Relaxed structures from a DFT study of Cl at the asymmetric 52.2° grain boundary (3 -4 0)/(2 -11 10) (Σ75) in bcc Mo

They can include metastable forms and reference structures, such as a clean host or a free molecule. Learned potentials proposed many of the starting structures, and made any amorphous part.

A form of the boundary (8 Cl and 294 Mo atoms), relaxed in r2SCAN:
302
Lattice="9.4523 0 -0.0102 -3.1508 15.7539 0.0082 7.7436 -6.5043 32.233" pbc="T T T"
Mo 1.576 7.882 -0.001
Mo 4.726 7.872 -0.001
Mo 0.002 5.655 0.295
Mo 3.147 5.66 0.299
Mo 6.301 5.655 0.3
Mo 1.567 3.443 0.612
Mo 7.872 3.449 0.611
Mo 4.717 3.452 0.609
Mo -0.009 1.252 0.943
Mo 3.139 1.252 0.941
Mo 6.291 1.25 0.941
Mo -1.58 14.812 1.276
Mo 1.573 14.81 1.277
Mo 4.724 14.806 1.285
Mo 0.007 12.618 1.609
Mo 3.16 12.611 1.603
Mo 6.31 12.615 1.611
Mo -1.56 10.423 1.902
Mo 1.592 10.423 1.908
Mo 4.744 10.424 1.899
Mo 0.014 8.198 2.183
Mo 3.166 8.204 2.191
Mo 6.315 8.21 2.186
Mo 1.574 5.961 2.475
Mo 4.724 5.967 2.484
Mo 7.879 5.966 2.486
Mo -0.02 3.764 2.821
Mo 3.129 3.763 2.811
Mo 6.284 3.762 2.814
Mo 4.693 1.576 3.149
Mo 7.846 1.577 3.149
Mo 1.543 1.572 3.163
Mo 3.124 -0.614 3.485
Mo 6.274 -0.633 3.496
Mo 9.434 -0.617 3.492
Mo -1.578 12.932 3.842
Mo 1.569 12.936 3.84
Mo 4.74 12.923 3.859
Mo 0.027 10.721 4.118
Mo 3.176 10.735 4.144
Mo 6.336 10.723 4.143
Mo 1.622 8.499 4.345
Mo 7.919 8.528 4.348
Mo 4.767 8.529 4.372
Mo 0.021 6.274 4.647
Mo 3.16 6.265 4.647
Mo 6.328 6.283 4.617
Mo 1.516 4.067 5.046
Mo 4.671 4.069 5.029
Mo 7.835 4.072 5.04
Mo 6.229 1.925 5.341
Mo 3.074 1.932 5.358
Mo 9.376 1.943 5.371
Mo 1.532 -0.311 5.716
Mo 7.813 -0.302 5.663
Mo 4.66 -0.237 5.688
Mo 0.008 13.269 5.947
Mo 6.299 13.24 6.045
Mo 3.152 13.261 6.087
Mo 1.67 10.857 6.285
Mo 7.947 11.024 6.324
Mo 4.805 11.002 6.427
Mo 0.136 8.792 6.543
Mo 3.268 8.795 6.583
Mo 6.422 8.792 6.574
Mo 1.644 6.589 6.726
Mo 4.83 6.581 6.688
Mo 7.966 6.594 6.695
Mo 6.124 4.393 7.251
Mo 2.912 4.333 7.372
Mo 9.259 4.388 7.491
Mo 1.361 2.202 7.642
Mo 7.645 2.293 7.637
Mo 6.16 0.114 7.749
Mo 4.508 2.294 7.671
Mo 9.255 0.119 7.768
Mo 3.054 0.145 7.86
Cl 1.538 12.628 7.91
Mo 4.685 13.723 8.249
Mo 8.159 8.913 8.743
Mo 6.126 10.958 8.725
Mo 3.438 6.521 8.752
Mo 6.662 6.564 8.797
Mo 9.787 6.821 8.845
Mo 4.938 8.748 8.791
Cl 8.58 11.308 8.847
Mo 1.932 9.008 8.884
Mo 3.434 11.182 8.94
Cl 2.995 -1.576 9.625
Mo 5.775 -1.65 9.739
Cl 6.48 13.184 9.745
Mo 10.487 0.013 9.949
Mo 7.642 0.547 10.021
Mo 5.057 1.304 10.045
Mo 2.49 2.138 10.058
Mo 9.213 2.78 10.06
Mo 6.594 3.538 10.098
Mo 3.985 4.314 10.287
Mo 1.321 4.938 10.452
Mo 8.097 5.656 10.721
Mo 5.339 6.526 10.923
Mo 2.71 7.315 10.981
Mo 9.543 8 11.077
Mo 6.868 8.726 11.06
Mo 4.267 9.548 11.196
Mo 1.659 10.201 11.295
Mo 8.519 10.868 11.399
Mo 5.833 11.638 11.555
Mo 3.256 12.423 11.583
Mo 0.695 13.133 11.816
Mo 8.073 -1.157 11.935
Mo 10.718 -1.894 11.951
Mo 5.482 -0.382 12.051
Mo 2.885 0.356 12.17
Mo 9.714 1.094 12.202
Mo 7.087 1.823 12.3
Mo 4.459 2.561 12.379
Mo 11.263 3.294 12.471
Mo 8.62 3.973 12.595
Mo 5.972 4.71 12.756
Mo 3.315 5.461 12.873
Mo 10.14 6.182 12.98
Mo 7.495 6.919 13.112
Mo 4.856 7.683 13.232
Mo 2.223 8.417 13.316
Mo 9.027 9.143 13.38
Mo 6.419 9.876 13.494
Mo 3.798 10.617 13.614
Mo 1.198 11.35 13.712
Mo 8.032 12.054 13.803
Mo 5.416 12.813 13.924
Mo 5.964 -2.201 14.036
Mo 3.364 -1.459 14.136
Mo 10.193 -0.735 14.215
Mo 7.57 0.013 14.298
Mo 4.958 0.768 14.429
Mo 11.785 1.486 14.499
Mo 9.152 2.216 14.61
Mo 6.524 2.955 14.734
Mo 3.877 3.684 14.832
Mo 10.689 4.402 14.943
Mo 8.059 5.145 15.064
Mo 5.409 5.876 15.188
Mo 2.776 6.602 15.295
Mo 9.604 7.344 15.401
Mo 6.972 8.077 15.498
Mo 4.346 8.81 15.614
Mo 1.713 9.547 15.715
Mo 8.547 10.286 15.799
Mo 5.931 11.029 15.904
Mo 3.315 11.763 16.016
Mo 13.307 -3.247 16.111
Mo 10.73 -2.514 16.215
Mo 8.114 -1.78 16.327
Mo 5.498 -1.037 16.432
Mo 12.332 -0.297 16.516
Mo 9.699 0.44 16.617
Mo 7.073 1.173 16.733
Mo 4.441 1.906 16.83
Mo 11.269 2.648 16.936
Mo 8.636 3.374 17.043
Mo 5.987 4.104 17.167
Mo 3.356 4.848 17.288
Mo 10.168 5.565 17.399
Mo 7.522 6.294 17.497
Mo 4.893 7.034 17.621
Mo 2.26 7.764 17.732
Mo 9.087 8.481 17.802
Mo 6.475 9.237 17.933
Mo 3.853 9.984 18.016
Mo 10.681 10.709 18.095
Mo 8.081 11.451 18.195
Mo 8.629 -3.563 18.307
Mo 6.013 -2.804 18.427
Mo 12.847 -2.1 18.519
Mo 10.247 -1.368 18.617
Mo 7.626 -0.626 18.737
Mo 5.018 0.106 18.851
Mo 11.822 0.833 18.915
Mo 9.189 1.566 18.999
Mo 6.551 2.331 19.119
Mo 3.905 3.068 19.251
Mo 10.73 3.789 19.358
Mo 8.073 4.54 19.475
Mo 5.425 5.277 19.636
Mo 2.782 5.956 19.76
Mo 9.586 6.688 19.852
Mo 6.958 7.426 19.931
Mo 4.331 8.155 20.029
Mo 11.16 8.894 20.06
Mo 8.564 9.631 20.18
Mo 5.972 10.407 20.296
Mo 3.327 11.143 20.279
Mo 13.351 -3.884 20.415
Mo 10.789 -3.173 20.648
Mo 8.212 -2.389 20.676
Mo 5.526 -1.618 20.832
Mo 12.387 -0.952 20.936
Mo 9.778 -0.298 21.035
Mo 7.177 0.524 21.171
Mo 4.502 1.25 21.154
Mo 11.336 1.934 21.25
Mo 8.706 2.724 21.308
Mo 5.948 3.594 21.509
Mo 12.725 4.311 21.779
Mo 10.06 4.935 21.944
Mo 7.451 5.711 22.133
Mo 4.832 6.47 22.171
Mo 11.555 7.111 22.173
Mo 8.988 7.946 22.186
Mo 6.403 8.703 22.21
Mo 3.558 9.236 22.282
Cl 7.565 -3.934 22.486
Mo 8.27 10.9 22.492
Cl 11.05 10.826 22.606
Mo 10.611 -1.932 23.291
Mo 12.113 0.241 23.347
Cl 5.465 -2.058 23.384
Mo 9.107 0.501 23.44
Mo 4.258 2.429 23.386
Mo 7.383 2.686 23.434
Mo 7.919 -1.708 23.506
Mo 5.886 0.337 23.488
Mo 10.608 2.729 23.478
Mo 9.36 -4.473 23.982
Cl 12.507 -3.379 24.321
Mo 10.992 9.105 24.371
Mo 4.79 9.13 24.463
Mo 7.885 9.136 24.482
Mo 6.4 6.957 24.594
Mo 9.537 6.956 24.56
Mo 12.684 7.048 24.589
Mo 4.786 4.862 24.74
Mo 11.133 4.917 24.859
Mo 7.922 4.856 24.98
Mo 6.079 2.655 25.536
Mo 9.215 2.669 25.543
Mo 12.401 2.66 25.505
Mo 10.777 0.454 25.648
Mo 7.624 0.457 25.657
Mo 13.909 0.458 25.688
Mo 9.24 -1.752 25.804
Mo 6.099 -1.775 25.907
Mo 12.375 -1.607 25.946
Mo 10.894 -4.012 26.144
Mo 7.746 -3.99 26.186
Mo 14.038 -4.019 26.284
Mo 9.385 9.487 26.543
Mo 12.513 9.56 26.515
Mo 6.232 9.551 26.568
Mo 4.67 7.306 26.86
Mo 7.816 7.324 26.89
Mo 10.971 7.317 26.873
Mo 6.21 5.178 27.191
Mo 9.374 5.18 27.202
Mo 12.529 5.183 27.185
Mo 7.717 2.966 27.614
Mo 10.885 2.985 27.584
Mo 14.024 2.975 27.584
Mo 6.126 0.721 27.883
Mo 9.279 0.721 27.859
Mo 12.424 0.751 27.886
Mo 7.709 -1.473 28.088
Mo 10.869 -1.485 28.087
Mo 14.018 -1.472 28.113
Mo 9.305 -3.673 28.372
Mo 12.476 -3.686 28.391
Mo 15.623 -3.682 28.389
Mo 4.611 9.867 28.739
Mo 7.771 9.883 28.735
Mo 10.921 9.863 28.745
Mo 6.199 7.672 29.082
Mo 9.352 7.673 29.082
Mo 12.502 7.677 29.068
Mo 7.761 5.487 29.417
Mo 10.916 5.487 29.42
Mo 14.065 5.485 29.41
Mo 6.166 3.283 29.744
Mo 9.321 3.283 29.747
Mo 12.471 3.289 29.756
Mo 7.73 1.04 30.045
Mo 10.879 1.045 30.039
Mo 14.031 1.051 30.047
Mo 9.301 -1.174 30.332
Mo 12.453 -1.173 30.323
Mo 15.605 -1.174 30.329
Mo 7.735 -3.365 30.62
Mo 10.885 -3.362 30.628
Mo 14.038 -3.369 30.622
Mo 9.321 -5.556 30.946
Mo 12.472 -5.56 30.954
Mo 15.625 -5.563 30.955
Mo 7.754 7.999 31.29
Mo 10.906 7.998 31.29
Mo 14.054 7.997 31.288
Mo 6.174 5.801 31.62
Mo 9.328 5.798 31.622
Mo 12.478 5.807 31.619
Mo 7.744 3.595 31.931
Mo 10.898 3.59 31.932
Mo 14.043 3.595 31.936
Mo 6.168 1.373 32.233

The guest in the perfect crystal (1 Cl and 144 Mo atoms), relaxed in r2SCAN:
145
Lattice="14.3525 0 0 -3.2855 13.9714 0 -6.0522 -6.5748 11.231" pbc="T T T"
Cl 1.389 1.744 0.001
Mo 2.828 3.567 0
Mo 5.535 6.985 0.002
Mo 8.304 10.479 0.002
Mo 11.012 13.896 0.003
Mo -0.416 3.174 0.327
Mo 2.416 6.611 0.309
Mo 5.189 10.104 0.301
Mo 7.954 13.601 0.31
Mo 10.892 2.737 0.628
Mo -0.687 6.239 0.627
Mo 2.078 9.725 0.619
Mo 4.846 13.218 0.62
Mo 7.781 2.361 0.937
Mo 10.551 5.855 0.944
Mo -1.034 9.352 0.939
Mo 1.747 12.829 0.937
Mo 4.696 1.983 1.286
Mo 7.439 5.478 1.251
Mo 10.207 8.971 1.251
Mo -1.372 12.443 1.286
Mo 4.335 5.113 1.564
Mo 7.092 8.595 1.551
Mo 9.852 12.075 1.564
Mo -1.569 1.226 1.916
Mo 1.215 4.742 1.916
Mo 3.978 8.216 1.859
Mo 6.749 11.714 1.86
Mo 1.618 1.566 2.121
Mo 9.693 0.858 2.182
Mo -1.912 4.359 2.195
Mo 0.866 7.836 2.18
Mo 3.638 11.332 2.173
Mo 6.589 0.477 2.497
Mo 9.344 3.97 2.498
Mo -2.243 7.463 2.498
Mo 0.526 10.944 2.497
Mo 6.242 3.597 2.814
Mo 9 7.083 2.8
Mo -2.59 10.568 2.815
Mo 3.525 0.053 2.874
Mo 5.886 6.716 3.11
Mo 8.646 10.199 3.11
Mo 0.319 -0.335 3.198
Mo 3.168 3.263 3.197
Mo 11.582 -0.649 3.429
Mo 2.767 6.343 3.429
Mo 5.526 9.835 3.38
Mo -0.043 2.878 3.522
Mo 8.475 -1.022 3.729
Mo 2.418 9.451 3.73
Mo -3.121 2.471 3.754
Mo -0.351 5.969 3.752
Mo 5.375 -1.412 4.061
Mo 8.13 2.089 4.058
Mo -3.461 5.587 4.059
Mo -0.689 9.074 4.058
Mo 2.257 -1.795 4.402
Mo 5.035 1.711 4.402
Mo 7.788 5.201 4.361
Mo -3.797 8.696 4.361
Mo 7.443 8.318 4.641
Mo -0.867 -2.171 4.689
Mo 4.684 4.836 4.69
Mo 1.921 1.323 4.843
Mo 10.377 -2.524 4.958
Mo -1.219 0.956 5.027
Mo 1.56 4.463 5.028
Mo 4.317 7.943 4.958
Mo 7.253 -2.901 5.273
Mo 10.03 0.588 5.301
Mo -1.568 4.087 5.327
Mo 1.206 7.568 5.299
Mo 6.923 0.211 5.618
Mo -4.667 3.696 5.618
Mo -1.899 7.193 5.617
Mo 0.863 10.679 5.617
Mo 6.581 3.322 5.935
Mo -4.998 6.803 5.907
Mo -2.244 10.302 5.933
Mo 3.819 -0.181 5.961
Mo 6.227 6.427 6.207
Mo -5.347 9.933 6.208
Mo 0.695 -0.557 6.276
Mo 3.47 2.946 6.276
Mo 5.866 9.566 6.391
Mo -2.413 -0.911 6.545
Mo 3.103 6.053 6.544
Mo 0.344 2.571 6.594
Mo 8.816 -1.287 6.833
Mo 2.752 9.179 6.832
Mo -2.769 2.194 6.873
Mo -0.001 5.688 6.874
Mo 5.697 -1.669 7.173
Mo 8.476 1.815 7.176
Mo -3.104 5.303 7.175
Mo -0.344 8.801 7.176
Mo 2.597 -2.06 7.506
Mo 5.369 1.439 7.505
Mo -6.215 4.921 7.482
Mo -3.445 8.419 7.481
Mo -6.524 8.013 7.714
Mo -0.509 -2.433 7.806
Mo 5.02 4.547 7.806
Mo 2.26 1.054 7.855
Mo -3.599 -2.747 8.036
Mo 4.619 7.627 8.038
Mo -0.859 0.69 8.125
Mo 1.901 4.174 8.125
Mo 7.546 -3.134 8.36
Mo -3.976 0.322 8.42
Mo -1.213 3.806 8.435
Mo 1.545 7.292 8.42
Mo 4.483 -3.559 8.737
Mo 7.261 -0.055 8.737
Mo -4.322 3.426 8.736
Mo -1.557 6.919 8.736
Mo -4.653 6.529 9.039
Mo -4.9 -4.646 9.114
Mo 1.38 -3.94 9.053
Mo 4.149 -0.443 9.062
Mo 6.921 3.053 9.054
Mo -1.711 -4.308 9.318
Mo 6.572 6.147 9.318
Mo 1.038 -0.825 9.375
Mo 3.809 2.673 9.375
Mo -2.065 -1.186 9.67
Mo 0.694 2.294 9.683
Mo 3.451 5.776 9.671
Mo 6.377 -5.065 9.949
Mo -5.193 -1.554 9.949
Mo -2.42 1.918 9.984
Mo 0.348 5.411 9.984
Mo 3.292 -5.444 10.297
Mo 6.041 -1.94 10.298
Mo -5.531 1.537 10.296
Mo -2.764 5.034 10.29
Mo 0.181 -5.819 10.606
Mo 2.942 -2.329 10.614
Mo 5.709 1.164 10.615
Mo -5.878 4.65 10.607
Mo -2.862 -6.258 10.907
Mo -0.166 -2.712 10.925
Mo 2.598 0.785 10.933
Mo 5.371 4.277 10.925

The guest in the perfect crystal (1 Cl and 144 Mo atoms), relaxed in r2SCAN:
145
Lattice="14.3525 0 0 -3.2855 13.9714 0 -6.0522 -6.5748 11.231" pbc="T T T"
Mo 5.539 6.992 0.002
Mo 8.277 10.465 0.004
Mo -0.387 3.146 0.305
Mo 2.427 6.618 0.31
Mo 5.184 10.096 0.318
Mo 7.855 13.58 0.329
Cl 1.651 0.122 0.61
Mo 10.873 2.746 0.629
Mo -0.692 6.219 0.623
Mo 2.085 9.709 0.623
Mo 4.828 13.216 0.632
Mo 7.788 2.374 0.943
Mo 10.543 5.852 0.934
Mo -1.029 9.252 0.923
Mo 1.765 12.81 0.948
Mo 10.194 8.948 1.249
Mo 4.703 2.034 1.264
Mo 7.439 5.488 1.25
Mo -1.335 12.075 1.357
Mo 4.333 5.13 1.566
Mo 7.087 8.591 1.565
Mo 9.825 12.043 1.578
Mo 1.53 1.973 1.746
Mo 12.757 1.264 1.9
Mo 1.204 4.824 1.884
Mo 3.982 8.224 1.877
Mo 6.733 11.705 1.883
Mo 9.673 0.859 2.192
Mo -1.913 4.366 2.195
Mo 0.87 7.852 2.194
Mo 3.638 11.333 2.189
Mo 6.577 0.486 2.497
Mo 9.334 3.979 2.502
Mo -2.255 7.452 2.503
Mo 0.57 10.903 2.533
Mo 3.485 0.111 2.813
Mo 6.235 3.607 2.815
Mo 8.987 7.086 2.809
Mo -2.625 10.508 2.854
Mo 0.321 -0.279 3.132
Mo 5.885 6.72 3.129
Mo 8.634 10.198 3.125
Mo 3.154 3.286 3.171
Mo 11.573 -0.653 3.436
Mo 2.776 6.351 3.443
Mo 5.536 9.831 3.443
Mo -0.041 2.897 3.492
Mo 8.469 -1.024 3.751
Mo 11.227 2.467 3.753
Mo -0.352 5.97 3.755
Mo 2.441 9.448 3.757
Mo 5.361 -1.394 4.062
Mo 8.122 2.093 4.063
Mo -3.466 5.577 4.055
Mo -0.686 9.06 4.067
Mo 2.25 -1.78 4.381
Mo 5.015 1.715 4.371
Mo 7.782 5.21 4.372
Mo -3.816 8.683 4.381
Mo -0.866 -2.151 4.68
Mo 1.903 1.345 4.696
Mo 4.684 4.85 4.699
Mo 7.432 8.323 4.684
Mo 10.373 -2.532 4.997
Mo -1.213 0.956 4.997
Mo 1.555 4.476 5.008
Mo 4.325 7.958 5
Mo 7.266 -2.904 5.309
Mo 10.025 0.582 5.307
Mo -1.572 4.084 5.325
Mo 1.213 7.573 5.312
Mo 4.156 -3.285 5.619
Mo 6.915 0.209 5.618
Mo 9.678 3.698 5.616
Mo -1.899 7.195 5.618
Mo 3.801 -0.169 5.922
Mo 6.574 3.323 5.933
Mo -5.012 6.814 5.92
Mo -2.243 10.311 5.93
Mo 0.694 -0.542 6.234
Mo 3.462 2.949 6.25
Mo -5.36 9.937 6.233
Mo 6.229 6.443 6.251
Mo -2.423 -0.92 6.55
Mo 0.343 2.571 6.563
Mo 3.113 6.068 6.554
Mo 5.881 9.553 6.561
Mo 8.82 -1.3 6.867
Mo -2.768 2.187 6.867
Mo 0.002 5.688 6.864
Mo 2.767 9.184 6.863
Mo 5.711 -1.672 7.175
Mo 8.473 1.813 7.177
Mo -3.101 5.295 7.159
Mo -0.341 8.805 7.171
Mo 2.606 -2.049 7.484
Mo 5.362 1.438 7.487
Mo 8.123 4.929 7.487
Mo -3.434 8.428 7.473
Mo -0.502 -2.409 7.783
Mo 2.25 1.06 7.8
Mo 5.021 4.555 7.806
Mo -6.565 8.051 7.787
Mo -3.631 -2.806 8.112
Mo -0.863 0.689 8.113
Mo 1.89 4.164 8.103
Mo 4.666 7.673 8.104
Mo 7.617 -3.181 8.423
Mo -3.974 0.305 8.421
Mo -1.214 3.795 8.428
Mo 1.539 7.295 8.416
Mo 4.487 -3.542 8.725
Mo 7.266 -0.072 8.733
Mo -4.32 3.414 8.731
Mo -1.544 6.916 8.728
Mo 1.397 -3.923 9.039
Mo 4.151 -0.44 9.04
Mo 6.917 3.034 9.049
Mo -4.606 6.514 8.989
Mo -1.671 -4.253 9.307
Mo 1.043 -0.813 9.355
Mo 3.799 2.66 9.359
Mo 6.572 6.137 9.353
Mo 3.394 5.742 9.632
Mo -4.841 -4.662 9.668
Mo -2.069 -1.183 9.667
Mo 0.689 2.291 9.675
Mo 6.33 -5.031 9.95
Mo -5.186 -1.566 9.988
Mo -2.415 1.919 9.982
Mo 0.335 5.402 9.982
Mo 3.294 -5.435 10.29
Mo 6.045 -1.945 10.295
Mo -5.529 1.533 10.293
Mo -2.748 5.029 10.29
Mo 0.273 -5.803 10.599
Mo 2.942 -2.322 10.607
Mo 5.702 1.152 10.602
Mo -5.841 4.63 10.584
Mo -2.568 -6.129 10.731
Mo -0.15 -2.688 10.917
Mo 2.589 0.784 10.921
Mo 5.322 4.237 10.908
Mo 4.62 7.361 11.133
Mo -3.249 -3.037 11.217

The guest in the perfect crystal (1 Cl and 143 Mo atoms), relaxed in r2SCAN:
144
Lattice="14.3525 0 0 -3.2855 13.9714 0 -6.0522 -6.5748 11.231" pbc="T T T"
Mo 2.762 3.5 0.002
Mo 5.531 6.988 0.003
Mo 8.297 10.483 0.003
Mo -0.384 3.158 0.321
Mo 2.42 6.614 0.313
Mo 5.184 10.103 0.314
Mo 7.971 13.598 0.311
Mo 10.892 2.737 0.628
Mo -0.692 6.238 0.625
Mo 2.071 9.729 0.625
Mo 4.848 13.22 0.624
Mo 7.777 2.364 0.939
Mo 10.545 5.856 0.938
Mo -1.038 9.352 0.941
Mo 1.735 12.84 0.94
Mo 4.671 1.993 1.254
Mo 7.433 5.48 1.251
Mo 10.197 8.958 1.251
Mo -1.391 12.461 1.255
Mo 1.546 1.616 1.571
Mo 4.321 5.103 1.561
Mo 7.089 8.601 1.559
Mo 9.855 12.07 1.578
Mo -1.564 1.249 1.896
Mo 1.211 4.728 1.877
Mo 3.976 8.22 1.871
Mo 6.74 11.714 1.872
Mo 9.679 0.855 2.184
Mo -1.908 4.364 2.191
Mo 0.862 7.845 2.185
Mo 3.629 11.337 2.185
Mo 6.571 0.481 2.498
Mo 9.338 3.971 2.495
Mo -2.25 7.468 2.5
Mo 0.517 10.958 2.499
Mo 3.455 0.103 2.816
Mo 6.223 3.597 2.811
Mo 8.988 7.096 2.813
Mo -2.595 10.587 2.809
Mo 3.109 3.221 3.123
Mo 5.876 6.714 3.122
Mo 8.654 10.22 3.11
Mo 0.318 -0.28 3.174
Mo 11.583 -0.648 3.431
Mo -0.002 2.841 3.431
Mo 2.764 6.334 3.431
Mo 5.54 9.831 3.434
Mo 8.47 -1.026 3.747
Mo -3.102 2.458 3.733
Mo -0.347 5.961 3.747
Mo 2.423 9.453 3.744
Mo 5.357 -1.402 4.057
Mo 8.136 2.091 4.057
Mo -3.46 5.576 4.059
Mo -0.695 9.078 4.057
Mo 2.25 -1.783 4.368
Mo 5.016 1.713 4.369
Mo 7.781 5.204 4.372
Mo -3.806 8.699 4.369
Mo -0.867 -2.16 4.698
Mo 1.903 1.339 4.684
Mo 4.668 4.83 4.68
Mo 7.431 8.321 4.68
Mo 10.375 -2.53 4.993
Mo -1.214 0.964 5.013
Mo 1.552 4.45 4.998
Mo 4.318 7.947 4.991
Mo 7.261 -2.907 5.304
Mo 10.031 0.583 5.302
Mo -1.56 4.077 5.305
Mo 1.207 7.569 5.303
Mo 4.148 -3.285 5.622
Mo 6.918 0.209 5.616
Mo -4.673 3.701 5.619
Mo -1.904 7.192 5.618
Mo 3.807 -0.17 5.932
Mo 6.565 3.325 5.931
Mo -5.017 6.818 5.93
Mo -2.25 10.307 5.931
Mo 0.696 -0.55 6.245
Mo 3.455 2.947 6.24
Mo 6.227 6.438 6.237
Mo -5.365 9.932 6.236
Mo 3.108 6.062 6.537
Mo -2.42 -0.922 6.556
Mo 0.342 2.568 6.555
Mo 5.878 9.558 6.552
Mo 8.816 -1.301 6.866
Mo -2.773 2.196 6.86
Mo 0.001 5.687 6.868
Mo 2.758 9.182 6.852
Mo 5.706 -1.678 7.177
Mo 8.47 1.819 7.177
Mo -3.115 5.309 7.177
Mo -0.344 8.8 7.18
Mo 2.589 -2.05 7.486
Mo 5.357 1.438 7.488
Mo 8.125 4.931 7.486
Mo -3.459 8.426 7.489
Mo -0.524 -2.429 7.804
Mo 2.243 1.071 7.801
Mo 5.014 4.558 7.804
Mo -6.576 8.048 7.798
Mo -3.637 -2.806 8.112
Mo -0.867 0.686 8.117
Mo 1.913 4.192 8.124
Mo 4.631 7.672 8.071
Mo 7.605 -3.186 8.427
Mo -3.98 0.308 8.425
Mo -1.204 3.805 8.424
Mo 1.554 7.295 8.427
Mo 4.509 -3.572 8.748
Mo 7.26 -0.064 8.736
Mo -4.322 3.427 8.739
Mo -1.561 6.919 8.738
Mo 4.149 -0.453 9.048
Mo 6.919 3.051 9.047
Mo -4.667 6.539 9.043
Mo 1.39 -3.937 9.05
Mo -1.725 -4.307 9.356
Mo 1.035 -0.821 9.362
Mo 3.802 2.656 9.357
Mo 6.559 6.161 9.353
Mo -4.853 -4.683 9.669
Mo -2.079 -1.197 9.674
Mo 0.693 2.299 9.677
Mo 3.449 5.77 9.653
Mo 6.388 -5.049 9.971
Mo -5.189 -1.572 9.983
Mo -2.421 1.92 9.983
Mo 0.341 5.413 9.988
Mo 3.284 -5.446 10.299
Mo 6.044 -1.938 10.296
Mo -5.534 1.539 10.296
Mo -2.768 5.036 10.297
Mo 0.178 -5.818 10.61
Mo 2.94 -2.332 10.611
Mo 5.705 1.165 10.61
Mo -5.883 4.655 10.606
Mo -2.86 -6.186 10.914
Mo -0.174 -2.703 10.922
Mo 2.589 0.787 10.922
Mo 5.331 4.233 10.921
Cl -5.574 -6.517 11.19
